Relaxed point defects in SbAsNa2Li4 (I41/amd)

Each is one defect in a periodic cell, named by the atoms that it adds and removes. Nearby atoms may have rearranged, and its site needn't be the most stable one. Unless it was free, the lattice is the bulk crystal's, which may come from another functional.

As in place of one Na atom (As11Li40Na19Sb10, charge +2), relaxed in r2SCAN:
80
Lattice="9.8986 3.2995 -6.6457 -3.2995 9.8986 -6.6457 9.8986 3.2995 6.6457" pbc="T T T"
Sb 6.6 13.164 -13.171
As 6.589 12.991 -10.39
Sb 6.561 9.988 -10.043
As 9.855 13.123 -10.038
Li 8.167 11.75 -8.357
Li 5.012 11.764 -8.352
Li 4.892 8.109 -8.257
Li 8.279 8.109 -8.261
Li 11.533 11.655 -8.252
Li 11.547 14.72 -8.259
Na 6.593 9.929 -6.757
As 6.603 6.638 -6.671
Na 0.034 9.909 -6.746
As 13.16 13.186 -6.659
Sb 3.313 9.919 -6.645
Sb 9.88 9.909 -6.649
As 6.6 13.185 -6.585
Na 3.296 6.592 -6.535
Na 9.921 6.635 -6.548
Na 9.812 13.2 -6.526
Li 5.097 5.011 -5.04
Li 8.126 4.983 -4.953
Li -1.418 8.151 -5.036
Li 1.523 8.196 -5.04
Li 11.728 8.246 -5.013
Li 5.104 8.25 -4.984
Li 8.1 8.265 -5.001
Li 5.089 11.532 -4.964
Li 8.109 11.524 -4.96
Li 11.659 11.564 -4.999
Li 14.651 11.553 -5.039
Li 11.645 14.815 -5.03
Li 14.59 14.782 -5.038
Li 11.707 4.957 -4.941
Na 3.304 3.333 -3.454
Na 3.305 9.866 -3.455
Na 9.935 9.895 -3.452
Na 16.462 9.891 -3.453
As 6.648 3.328 -3.394
Sb 9.942 6.604 -3.371
Sb 3.307 6.589 -3.323
As 6.615 9.902 -3.274
As 13.211 9.919 -3.325
Sb 9.875 13.221 -3.283
Na 0.023 6.574 -3.186
Na 6.621 6.606 -3.175
Na 13.214 6.604 -3.185
Na 6.596 13.191 -3.224
Na 13.154 13.183 -3.184
Li 8.415 4.69 -1.806
Li 11.41 4.668 -1.813
Li 1.721 1.858 -1.657
Li 1.664 4.826 -1.652
Li 4.942 8.36 -1.669
Li 8.26 8.37 -1.65
Li 14.838 8.396 -1.662
Li 18.08 8.462 -1.656
Li 4.877 11.344 -1.656
Li 8.314 11.34 -1.659
Li 11.547 11.402 -1.651
Li 4.954 1.789 -1.615
Li 4.954 4.847 -1.595
Li 11.58 8.388 -1.632
Na 9.919 6.534 -0.151
Na 3.293 6.598 -0.105
Na 16.453 6.63 -0.108
As 3.326 3.303 0.001
Sb 6.616 6.596 0.01
Sb 13.193 6.582 0
Na 6.586 9.841 0.049
As 9.916 9.867 -0.015
Na 6.684 3.331 0.12
Li 4.841 1.687 1.617
Li 8.428 8.226 1.606
Li 11.405 8.228 1.647
Li 4.825 4.942 1.655
Li 8.392 4.971 1.681
Li 11.408 4.971 1.684
Sb 6.612 3.278 3.36
As 9.87 6.601 3.374

As in place of one Na atom (As11Li40Na19Sb10, charge -2), loosely relaxed in r2SCAN:
80
Lattice="9.8986 3.2995 -6.6457 -3.2995 9.8986 -6.6457 9.8986 3.2995 6.6457" pbc="T T T"
Sb 6.603 9.834 -9.995
As 6.614 12.514 -9.955
As 10.213 13.241 -9.967
Li 8.312 8.126 -8.261
Li 4.889 8.168 -8.297
Li 4.936 11.746 -8.338
Li 8.262 11.748 -8.32
Li 11.607 11.752 -8.322
Li 11.642 14.756 -8.296
As 6.557 6.675 -6.75
Na -0.027 10.028 -6.751
Sb 3.315 9.942 -6.681
Na 6.591 9.948 -6.734
Na 3.294 6.633 -6.558
Sb 9.893 9.914 -6.643
As 13.219 13.233 -6.634
Na 9.891 13.286 -6.554
Na 9.911 6.45 -6.438
Li 5.048 4.995 -4.994
Li 5.126 8.224 -4.979
Li 8.083 8.202 -5.017
Li 11.7 8.214 -5.014
Li 1.543 8.316 -5.005
Li 5.07 11.589 -4.974
Li 8.133 11.557 -4.955
Li 11.669 11.588 -5.004
Li 14.66 11.6 -5.047
Li -1.554 8.392 -4.925
Li 14.762 15.006 -4.928
Li 8.48 4.383 -4.608
Li 11.359 4.404 -4.636
Na 3.284 3.373 -3.456
Na 3.342 9.914 -3.459
Na 9.909 9.883 -3.44
Na 16.448 9.921 -3.425
As 6.313 3.351 -3.323
Sb 3.302 6.636 -3.341
Sb 9.901 6.582 -3.317
As 6.612 9.856 -3.334
As 13.168 9.936 -3.347
Na 6.605 13.177 -3.312
Sb 9.929 13.208 -3.337
Na 13.155 13.284 -3.259
Na 6.693 6.431 -3.194
Na 13.107 6.407 -3.242
Na 0.049 6.647 -3.237
Li 8.539 4.369 -1.905
Li 11.316 4.398 -1.9
Li 1.622 1.825 -1.753
Li 18.191 8.445 -1.773
Li 4.908 1.867 -1.673
Li 4.875 4.835 -1.667
Li 5 8.375 -1.699
Li 11.555 8.373 -1.66
Li 14.765 8.385 -1.729
Li 8.265 11.44 -1.707
Li 4.929 11.457 -1.683
Li 11.527 11.456 -1.672
Li 1.621 4.82 -1.636
Li 8.238 8.375 -1.644
Na 9.903 6.423 -0.187
Na 3.29 6.621 -0.125
Na 16.533 6.8 -0.107
As 3.293 3.353 -0.026
Sb 6.587 6.648 0.03
Sb 13.184 6.635 -0.031
As 9.908 9.93 -0.037
Na 6.622 3.414 0.084
Na 6.593 9.968 0.075
As 9.902 3.335 0.319
Li 4.862 1.694 1.64
Li 14.972 5.033 1.63
Li 8.453 8.278 1.572
Li 11.388 8.266 1.592
Li 4.761 4.95 1.673
Li 8.39 5.007 1.74
Li 11.419 4.99 1.72
Sb 6.569 3.357 3.314
As 9.902 6.716 3.296
Sb 9.895 3.34 6.344

As in place of one Na atom (As11Li40Na19Sb10, charge -4), loosely relaxed in r2SCAN:
80
Lattice="9.8986 3.2995 -6.6457 -3.2995 9.8986 -6.6457 9.8986 3.2995 6.6457" pbc="T T T"
Li 5.093 11.816 -11.349
Li 8.101 11.794 -11.341
As 6.602 13.194 -10.043
Sb 6.632 9.559 -9.946
As 10.235 13.231 -9.947
Li 5.205 11.874 -8.602
Li 8.007 11.875 -8.598
Li 8.249 8.033 -8.306
Li 4.98 8.05 -8.316
Li 11.609 11.721 -8.318
Li 11.625 14.717 -8.298
Na 6.597 9.979 -6.821
Na -0.068 9.881 -6.656
Sb 3.329 9.898 -6.662
Sb 9.899 9.93 -6.668
Na 9.784 13.205 -6.669
As 6.589 6.566 -6.625
As 13.236 13.188 -6.638
Na 9.917 6.543 -6.452
Na 3.299 6.598 -6.528
As 6.603 13.193 -6.327
Li 5.067 4.919 -4.959
Li 5.124 8.226 -5.003
Li 1.533 8.281 -4.96
Li 8.108 8.301 -4.971
Li 11.671 8.29 -4.963
Li 14.732 11.505 -4.959
Li 11.714 11.62 -5.024
Li 11.659 14.828 -4.992
Li 8.107 11.542 -4.95
Li 5.08 11.55 -4.945
Li 8.406 4.695 -4.71
Li 11.405 4.677 -4.704
Na 3.263 3.314 -3.444
Na 16.447 9.805 -3.442
Na 3.345 9.881 -3.44
Na 9.954 9.991 -3.444
As 6.267 3.262 -3.302
Sb 3.301 6.599 -3.322
Sb 9.872 6.936 -3.305
As 6.549 9.861 -3.328
As 13.2 9.898 -3.329
Na 6.601 13.196 -3.321
Sb 9.943 13.172 -3.332
Na 6.643 6.524 -3.223
Na 13.13 6.513 -3.23
Na -0.042 6.672 -3.219
Na 13.272 13.278 -3.211
Li 8.488 4.627 -1.972
Li 11.297 4.624 -1.96
Li 1.636 1.767 -1.708
Li 4.875 1.782 -1.65
Li 1.617 4.822 -1.654
Li 4.897 4.77 -1.671
Li 11.523 8.446 -1.676
Li 18.179 8.371 -1.707
Li 8.249 8.46 -1.667
Li 4.965 11.428 -1.699
Li 8.222 11.429 -1.708
Li 14.817 8.331 -1.649
Li 4.992 8.381 -1.65
Li 11.575 11.46 -1.646
Na 9.894 6.514 -0.184
Na 3.303 6.599 -0.11
As 3.268 3.31 0.005
Na 6.725 3.292 -0.019
Sb 6.604 6.569 -0.021
Sb 13.17 6.596 -0.02
Na 16.565 6.619 -0.01
As 9.91 9.929 0.02
Na 6.593 9.955 0.195
Li 4.794 4.88 1.619
Li 11.375 8.262 1.642
Li 4.849 1.662 1.653
Li 11.421 4.948 1.694
Li 8.397 4.95 1.697
Li 8.395 8.196 1.679
Sb 6.559 3.326 3.317
As 9.952 6.635 3.313
Sb 9.904 3.304 6.334

As in place of one Na atom (As11Li40Na19Sb10, charge +1, atomic moments summing to 0.5 μB), relaxed in r2SCAN:
80
Lattice="9.8986 3.2995 -6.6457 -3.2995 9.8986 -6.6457 9.8986 3.2995 6.6457" pbc="T T T"
Sb 6.599 13.146 -13.219
As 6.604 12.787 -10.471
Sb 6.587 9.986 -10.041
As 10.085 13.174 -9.986
Li 4.964 11.777 -8.424
Li 8.231 11.781 -8.43
Li 4.876 8.115 -8.257
Li 11.581 11.698 -8.275
Li 11.575 14.705 -8.287
Li 8.32 8.1 -8.238
Na 0.081 9.934 -6.753
Na 6.6 9.972 -6.791
As 6.597 6.641 -6.685
Sb 3.328 9.919 -6.668
Sb 9.886 9.914 -6.652
As 6.601 13.18 -6.621
Na 9.818 13.228 -6.572
As 13.178 13.216 -6.614
Na 3.295 6.592 -6.522
Na 9.916 6.578 -6.489
Li 5.058 4.987 -4.989
Li -1.31 8.241 -4.966
Li 1.585 8.246 -4.993
Li 11.712 8.231 -4.997
Li 5.116 8.258 -4.992
Li 8.088 8.257 -5.003
Li 5.088 11.548 -4.993
Li 8.113 11.531 -4.976
Li 11.643 11.572 -5.008
Li 14.653 11.574 -5.032
Li 11.596 14.856 -5.001
Li 14.505 14.867 -4.963
Li 8.139 4.841 -4.837
Li 11.687 4.842 -4.844
Na 3.284 3.342 -3.458
Na 9.916 9.885 -3.454
Sb 9.912 6.623 -3.355
Na 3.332 9.886 -3.448
Na 16.47 9.904 -3.446
As 6.421 3.322 -3.336
Sb 3.312 6.603 -3.31
As 6.606 9.907 -3.28
As 13.204 9.931 -3.324
Sb 9.846 13.205 -3.291
Na 0.092 6.577 -3.182
Na 6.6 6.588 -3.157
Na 13.211 6.571 -3.186
Na 6.591 13.178 -3.242
Na 13.103 13.187 -3.196
Li 8.439 4.59 -1.932
Li 11.389 4.602 -1.921
Li 14.821 8.411 -1.676
Li 18.077 8.463 -1.658
Li 8.307 11.354 -1.653
Li 1.721 1.848 -1.645
Li 4.926 1.834 -1.643
Li 1.666 4.81 -1.616
Li 4.914 4.825 -1.623
Li 4.955 8.377 -1.647
Li 8.247 8.38 -1.641
Li 11.562 8.383 -1.639
Li 4.888 11.366 -1.634
Li 11.541 11.393 -1.647
Na 9.904 6.466 -0.213
Na 3.295 6.601 -0.092
Na 16.415 6.654 -0.117
As 3.3 3.289 0.039
Sb 6.608 6.618 0.027
Sb 13.173 6.602 -0.019
As 9.922 9.895 0.004
Na 6.672 3.357 0.079
Na 6.598 9.892 0.099
Li 4.876 1.678 1.65
Li 8.45 8.233 1.591
Li 11.399 8.221 1.624
Li 4.822 4.941 1.659
Li 8.385 4.975 1.678
Li 11.408 4.968 1.669
Sb 6.636 3.311 3.354
As 9.881 6.599 3.377

As in place of one Na atom (As11Li40Na19Sb10, charge -1, atomic moments summing to 0.5 μB), relaxed in r2SCAN:
80
Lattice="9.8986 3.2995 -6.6457 -3.2995 9.8986 -6.6457 9.8986 3.2995 6.6457" pbc="T T T"
As 6.617 12.531 -10.103
Sb 6.601 9.835 -9.997
As 10.223 13.241 -9.951
Li 4.871 11.761 -8.434
Li 8.33 11.779 -8.411
Li 4.874 8.147 -8.285
Li 11.622 11.739 -8.319
Li 11.648 14.751 -8.295
Li 8.327 8.107 -8.247
Na 0.003 10.028 -6.753
Na 6.599 9.978 -6.789
As 6.57 6.669 -6.738
Sb 3.312 9.94 -6.685
Sb 9.899 9.913 -6.654
As 13.215 13.232 -6.612
Na 9.901 13.268 -6.575
Na 3.294 6.617 -6.541
Na 9.908 6.472 -6.427
Li 5.036 4.984 -4.981
Li 5.126 8.244 -4.998
Li 8.08 8.233 -5.025
Li 11.697 8.221 -5.004
Li 1.566 8.308 -4.988
Li 8.13 11.546 -4.984
Li 5.074 11.576 -5.007
Li 11.653 11.567 -5.009
Li 14.649 11.579 -5.036
Li -1.416 8.354 -4.919
Li 14.618 14.969 -4.911
Li 8.377 4.489 -4.627
Li 11.464 4.514 -4.646
Na 3.267 3.354 -3.456
Na 3.352 9.914 -3.459
Na 9.897 9.885 -3.437
Na 16.468 9.91 -3.422
As 6.302 3.339 -3.314
Sb 3.305 6.628 -3.334
Sb 9.897 6.6 -3.323
As 6.605 9.888 -3.327
As 13.168 9.933 -3.339
Na 6.599 13.177 -3.285
Sb 9.883 13.203 -3.328
Na 6.666 6.478 -3.206
Na 13.152 6.465 -3.24
Na 0.081 6.601 -3.223
Na 13.104 13.216 -3.241
Li 8.503 4.446 -1.923
Li 11.37 4.502 -1.897
Li 1.641 1.826 -1.708
Li 4.896 1.863 -1.67
Li 4.873 4.83 -1.668
Li 4.997 8.379 -1.686
Li 11.556 8.378 -1.659
Li 14.782 8.4 -1.715
Li 18.165 8.449 -1.725
Li 8.268 11.418 -1.671
Li 1.637 4.803 -1.619
Li 8.225 8.386 -1.644
Li 4.922 11.437 -1.65
Li 11.51 11.434 -1.646
Na 9.898 6.458 -0.194
Na 3.293 6.608 -0.116
Na 16.504 6.783 -0.103
As 3.289 3.336 0.001
Sb 6.59 6.645 0.026
Sb 13.182 6.625 -0.04
As 9.905 9.927 -0.01
Na 6.613 3.397 0.074
Na 6.582 9.965 0.115
As 9.906 3.304 0.16
Li 14.94 5.02 1.639
Li 11.4 8.25 1.596
Li 8.455 8.259 1.578
Li 4.876 1.687 1.654
Li 4.78 4.955 1.669
Li 8.383 4.997 1.697
Li 11.424 4.976 1.675
Sb 6.614 3.352 3.322
As 9.902 6.66 3.312
Sb 9.898 3.302 6.514

As in place of one Na atom (As11Li40Na19Sb10, charge -3, atomic moments summing to 0.5 μB), loosely relaxed in r2SCAN:
80
Lattice="9.8986 3.2995 -6.6457 -3.2995 9.8986 -6.6457 9.8986 3.2995 6.6457" pbc="T T T"
Li 5.046 11.856 -11.378
Li 8.153 11.855 -11.371
Sb 6.61 9.75 -9.967
As 6.602 13.193 -9.962
As 10.235 13.213 -9.967
Li 5.116 11.882 -8.498
Li 8.083 11.892 -8.492
Li 4.956 8.109 -8.311
Li 8.261 8.092 -8.3
Li 11.612 11.715 -8.319
Li 11.618 14.699 -8.308
Na 6.605 9.994 -6.786
As 6.582 6.591 -6.671
Na -0.043 9.882 -6.721
Sb 3.331 9.903 -6.675
Sb 9.898 9.91 -6.655
Na 9.838 13.198 -6.593
As 13.228 13.187 -6.643
Na 9.91 6.514 -6.485
Na 3.3 6.599 -6.54
As 6.601 13.195 -6.297
Li 5.056 4.924 -4.983
Li 5.124 8.225 -5.011
Li 8.097 8.249 -5.004
Li 11.688 8.237 -4.999
Li 1.545 8.277 -4.985
Li 11.708 11.591 -5.006
Li 14.714 11.551 -4.996
Li 11.656 14.849 -5
Li 8.115 11.534 -4.929
Li 5.083 11.551 -4.938
Li 8.352 4.636 -4.729
Li 11.454 4.64 -4.732
Na 3.26 3.32 -3.45
Na 3.347 9.873 -3.445
Na 9.941 9.925 -3.444
Na 16.46 9.868 -3.44
As 6.268 3.283 -3.322
Sb 3.304 6.599 -3.334
Sb 9.89 6.744 -3.325
As 6.581 9.835 -3.329
As 13.199 9.897 -3.339
Sb 9.939 13.173 -3.326
Na 6.628 6.508 -3.222
Na 13.165 6.496 -3.243
Na -0.025 6.689 -3.222
Na 13.238 13.298 -3.236
Li 8.418 4.604 -1.855
Li 11.386 4.611 -1.856
Li 1.64 1.777 -1.712
Li 4.883 1.8 -1.662
Li 1.613 4.825 -1.66
Li 4.891 4.777 -1.672
Li 4.993 8.375 -1.656
Li 8.239 8.403 -1.657
Li 11.546 8.39 -1.668
Li 14.817 8.352 -1.675
Li 18.166 8.389 -1.721
Li 4.961 11.418 -1.705
Li 8.235 11.41 -1.721
Li 11.577 11.441 -1.674
Na 9.894 6.502 -0.142
Na 3.301 6.598 -0.111
Na 16.543 6.619 -0.075
As 3.275 3.309 0.001
Sb 6.607 6.586 -0.009
Sb 13.171 6.593 -0.031
As 9.919 9.905 -0.025
Na 6.664 3.299 0.054
Na 6.595 9.981 0.159
Li 4.85 1.642 1.647
Li 4.796 4.909 1.64
Li 8.406 8.249 1.643
Li 11.377 8.265 1.634
Li 11.418 4.947 1.703
Li 8.386 4.958 1.716
Sb 6.561 3.324 3.321
Na 9.899 3.299 3.342
As 9.92 6.661 3.311
Sb 9.903 3.303 6.337

As in place of one Li atom (As11Li39Na20Sb10, charge -2), loosely relaxed in r2SCAN:
80
Lattice="9.8986 3.2995 -6.6457 -3.2995 9.8986 -6.6457 9.8986 3.2995 6.6457" pbc="T T T"
As 9.562 13.976 -10.997
Sb 6.598 9.911 -9.963
As 10.003 12.56 -9.1
Li 5.007 11.71 -8.369
Li 4.896 8.126 -8.349
Li 11.431 14.597 -8.236
Li 8.401 7.959 -8.128
Li 8.035 11.554 -8.089
Li 11.85 11.526 -8.042
Na -0.072 10.084 -6.991
As 6.516 6.615 -6.692
Na 6.531 9.737 -6.701
Sb 3.285 9.94 -6.736
Na 3.215 6.708 -6.49
Sb 9.888 9.837 -6.548
As 13.25 13.191 -6.539
Na 9.877 13.119 -6.398
Na 11.038 5.693 -5.702
Li 8.295 8.025 -5.172
Li 8.074 5.025 -5.12
Li -1.506 8.4 -5.074
Li 5.09 4.998 -5.024
Li 1.215 8.469 -4.962
Li 4.98 11.533 -5.024
Li 8.003 11.517 -4.998
Li 11.7 11.485 -4.957
Li 14.714 11.548 -4.973
Li 11.682 14.891 -4.998
Li 14.713 14.911 -4.989
Li 4.998 8.316 -4.939
Li 11.555 8.389 -4.906
Na 10.037 3.441 -3.609
Na 2.988 9.946 -3.519
As 6.643 3.341 -3.406
Na 3.27 3.39 -3.433
Sb 3.327 6.633 -3.363
As 6.516 9.938 -3.351
Na 9.709 9.926 -3.391
Na 16.539 9.951 -3.386
Sb 9.856 13.222 -3.37
Na 6.603 6.738 -3.269
Na 13.134 6.688 -3.282
As 13.168 9.91 -3.326
Na 13.209 13.224 -3.279
Sb 9.775 6.717 -3.219
Na -0.031 6.522 -3.11
Li 1.489 1.852 -1.855
Li 5.013 1.891 -1.784
Li 11.69 4.674 -1.762
Li 8.268 4.848 -1.753
Li 5.03 4.881 -1.826
Li 4.909 8.45 -1.697
Li 11.489 8.447 -1.654
Li 14.786 8.424 -1.674
Li 4.842 11.381 -1.743
Li 8.133 11.462 -1.678
Li 11.5 11.451 -1.691
Li 8.196 8.428 -1.602
Li 18.2 8.471 -1.591
Li 1.556 4.736 -1.549
As 3.459 3.476 -0.311
Na 16.447 6.59 -0.194
Na 3.404 6.442 -0.105
Na 9.904 6.552 -0.131
As 9.816 3.312 0.041
Na 6.674 3.396 -0.02
Sb 13.167 6.617 -0.025
Sb 6.603 6.652 -0.003
As 9.857 9.968 -0.019
Na 6.526 9.956 0.133
Li 4.831 1.944 1.318
Li 4.86 4.971 1.639
Li 8.335 4.985 1.649
Li 11.383 4.97 1.642
Li 8.381 8.315 1.617
Li 11.372 8.303 1.634
As 9.867 6.636 3.23
Sb 6.513 3.328 3.266
Na 9.767 3.269 3.342
Sb 9.718 3.245 6.468

As in place of one Li atom (As11Li39Na20Sb10, charge -1, atomic moments summing to 0.5 μB), relaxed in r2SCAN:
80
Lattice="9.8986 3.2995 -6.6457 -3.2995 9.8986 -6.6457 9.8986 3.2995 6.6457" pbc="T T T"
As 9.383 13.832 -11.149
Sb 6.621 9.936 -9.965
As 10.059 12.814 -9.145
Li 5.001 11.716 -8.357
Li 4.914 8.119 -8.334
Li 8.389 8.015 -8.169
Li 11.781 11.492 -8.08
Li 8.086 11.609 -8.095
Li 11.56 14.715 -8.131
Na -0.03 9.985 -7.094
As 6.526 6.613 -6.686
Na 6.549 9.778 -6.703
Sb 3.29 9.925 -6.723
Sb 9.894 9.871 -6.576
As 13.223 13.185 -6.562
Na 3.223 6.678 -6.503
Na 9.898 13.159 -6.396
Na 10.926 5.822 -5.807
Li 8.295 8.027 -5.185
Li -1.584 8.243 -5.214
Li 8.075 5.044 -5.06
Li 1.236 8.483 -5.053
Li 5.08 5.011 -4.999
Li 5.023 8.288 -4.966
Li 4.983 11.525 -5.011
Li 8.015 11.535 -4.991
Li 11.699 11.492 -4.964
Li 14.712 11.524 -4.953
Li 14.704 14.907 -4.99
Li 11.598 8.414 -4.896
Na 9.972 3.433 -3.574
Na 3.093 9.904 -3.475
As 6.647 3.347 -3.396
Na 3.278 3.385 -3.429
Sb 3.307 6.632 -3.352
Na 9.719 9.908 -3.408
Na 16.537 9.918 -3.362
Sb 9.866 13.213 -3.398
Na 13.078 6.531 -3.298
Na 6.614 6.75 -3.251
As 6.511 9.926 -3.342
As 13.183 9.91 -3.329
Na 13.207 13.213 -3.269
Sb 9.794 6.703 -3.197
Na -0.005 6.622 -3.146
Li 1.533 1.832 -1.87
Li 5.025 1.89 -1.784
Li 5.04 4.882 -1.81
Li 8.261 4.864 -1.712
Li 4.898 8.417 -1.694
Li 11.515 8.421 -1.668
Li 14.75 8.389 -1.701
Li 4.843 11.378 -1.724
Li 8.119 11.42 -1.708
Li 11.535 11.402 -1.729
Li 1.556 4.747 -1.571
Li 11.572 4.734 -1.573
Li 8.204 8.421 -1.601
Li 18.262 8.533 -1.548
As 3.468 3.457 -0.279
Na 16.48 6.695 -0.161
Sb 6.459 13.13 -0.158
Na 3.409 6.459 -0.106
Na 9.88 6.632 -0.082
As 9.82 3.315 0.047
Na 6.659 3.394 0.009
Sb 6.599 6.642 0.011
Sb 13.168 6.641 0.003
As 9.867 9.933 -0.037
Na 6.473 9.893 0.1
Li 4.821 1.851 1.294
Li 4.834 4.949 1.67
Li 8.334 4.986 1.655
Li 11.375 4.979 1.653
Li 14.994 5.009 1.651
Li 8.368 8.314 1.653
Li 11.38 8.304 1.659
As 9.865 6.632 3.248
Sb 6.489 3.285 3.289
Na 9.764 3.278 3.349

Sb in place of one Na atom (As10Li40Na19Sb11, charge -2), loosely relaxed in r2SCAN:
80
Lattice="9.8986 3.2995 -6.6457 -3.2995 9.8986 -6.6457 9.8986 3.2995 6.6457" pbc="T T T"
Sb 6.598 9.879 -9.978
Sb 6.612 12.903 -9.982
As 10.28 13.207 -9.955
Li 4.92 8.145 -8.284
Li 8.295 8.13 -8.267
Li 11.643 11.729 -8.314
Li 4.912 11.792 -8.318
Li 8.279 11.797 -8.301
Li 11.64 14.696 -8.316
Na 0.016 9.92 -6.791
As 6.582 6.611 -6.702
Sb 3.328 9.914 -6.671
Na 6.601 9.985 -6.739
Sb 9.902 9.9 -6.627
As 13.229 13.213 -6.616
Na 9.906 6.485 -6.499
Na 3.296 6.601 -6.542
Na 9.937 13.218 -6.512
Li 5.021 4.934 -4.977
Li 5.129 8.21 -5.002
Li 8.084 8.192 -5.014
Li 11.691 8.193 -5.002
Li 1.581 8.296 -4.976
Li 11.7 11.557 -4.966
Li 14.686 11.587 -5.017
Li -1.513 8.424 -4.937
Li 8.129 11.537 -4.916
Li 5.079 11.57 -4.943
Li 14.708 15.037 -4.938
Li 8.252 4.618 -4.81
Li 11.563 4.632 -4.827
Na 3.219 3.347 -3.454
Na 3.384 9.875 -3.447
Na 9.908 9.861 -3.415
Na 16.481 9.923 -3.413
As 6.223 3.321 -3.312
Sb 3.299 6.61 -3.328
Sb 9.898 6.569 -3.321
As 6.606 9.805 -3.326
As 13.188 9.905 -3.331
Na 6.601 13.192 -3.32
Sb 9.946 13.178 -3.326
Na 6.613 6.481 -3.202
Na 13.17 6.462 -3.233
Na 0.029 6.668 -3.214
Na 13.183 13.289 -3.227
Li 8.349 4.565 -1.772
Li 11.472 4.575 -1.775
Li 18.177 8.403 -1.755
Li 1.623 1.778 -1.733
Li 4.871 1.841 -1.676
Li 4.848 4.787 -1.664
Li 4.996 8.367 -1.656
Li 14.791 8.383 -1.709
Li 4.96 11.441 -1.711
Li 8.236 11.418 -1.734
Li 11.567 11.416 -1.688
Li 1.611 4.821 -1.641
Li 8.218 8.358 -1.635
Li 11.557 8.352 -1.649
Na 16.48 6.686 -0.158
Na 9.897 6.461 -0.127
Na 3.296 6.597 -0.107
As 3.265 3.295 0.022
Sb 6.596 6.604 0.022
Sb 13.163 6.594 -0.032
As 9.911 9.91 -0.037
Na 6.572 3.348 0.132
Na 6.585 9.988 0.109
As 9.901 3.307 0.377
Li 8.433 8.289 1.605
Li 11.372 8.271 1.619
Li 4.869 1.625 1.675
Li 4.775 4.946 1.69
Li 11.418 4.947 1.714
Li 8.381 4.972 1.743
Li 14.936 5.007 1.672
Sb 6.553 3.337 3.317
As 9.895 6.713 3.31
Sb 9.9 3.317 6.298

Sb in place of one Na atom (As10Li40Na19Sb11, charge -4), relaxed in r2SCAN:
80
Lattice="9.8986 3.2995 -6.6457 -3.2995 9.8986 -6.6457 9.8986 3.2995 6.6457" pbc="T T T"
Sb 6.598 13.18 -10.161
Sb 6.638 9.553 -9.93
As 10.274 13.234 -9.935
Li 5.128 11.808 -8.535
Li 8.085 11.815 -8.531
Li 5 8.029 -8.312
Li 8.248 8.01 -8.309
Li 11.63 11.732 -8.319
Li 11.637 14.714 -8.306
Na 6.609 9.952 -6.804
Na -0.046 9.872 -6.703
Sb 3.337 9.895 -6.661
Sb 9.904 9.931 -6.659
As 6.599 6.537 -6.597
Na 9.819 13.199 -6.638
As 13.259 13.205 -6.612
Na 3.299 6.598 -6.521
Na 9.916 6.544 -6.449
As 6.602 13.193 -6.335
Li 5.123 8.216 -4.998
Li 8.1 11.547 -4.952
Li 5.087 11.556 -4.953
Li 11.728 11.615 -5.015
Li 11.647 14.842 -4.973
Li 5.046 4.911 -4.937
Li 1.553 8.29 -4.94
Li 8.113 8.303 -4.949
Li 11.66 8.299 -4.944
Li 14.747 11.496 -4.942
Li 8.251 4.812 -4.818
Li 11.562 4.784 -4.819
Li -1.625 8.372 -4.794
Li 14.819 15.005 -4.819
Na 16.454 9.768 -3.453
Na 3.228 3.306 -3.447
Na 3.375 9.889 -3.445
Na 9.947 10.024 -3.448
Na 6.601 13.196 -3.352
As 6.23 3.261 -3.292
Sb 3.303 6.599 -3.308
Sb 9.864 6.946 -3.293
As 6.537 9.853 -3.332
As 13.2 9.898 -3.321
Sb 9.956 13.164 -3.334
Na 13.148 6.547 -3.211
Na -0.013 6.636 -3.189
Na 6.616 6.557 -3.197
Na 13.255 13.237 -3.199
Li 8.411 4.685 -1.918
Li 11.367 4.685 -1.897
Li 1.619 1.754 -1.726
Li 4.866 1.787 -1.66
Li 4.876 4.76 -1.671
Li 14.809 8.339 -1.651
Li 18.201 8.362 -1.732
Li 8.246 8.482 -1.671
Li 11.508 8.463 -1.673
Li 4.979 11.443 -1.714
Li 8.2 11.442 -1.73
Li 1.619 4.812 -1.64
Li 4.994 8.392 -1.637
Li 11.578 11.453 -1.643
Na 9.883 6.544 -0.166
Na 3.304 6.6 -0.106
Na 16.537 6.638 -0.059
As 3.246 3.292 0.032
Na 6.692 3.298 0.01
Sb 6.603 6.565 -0.014
Sb 13.162 6.601 -0.018
As 9.897 9.957 0.046
Na 6.599 9.967 0.207
Li 4.778 4.884 1.626
Li 11.374 8.273 1.646
Li 4.86 1.65 1.671
Li 8.407 4.945 1.692
Li 11.417 4.941 1.686
Li 8.391 8.192 1.706
Sb 6.547 3.333 3.31
As 9.967 6.644 3.307
Sb 9.9 3.307 6.319
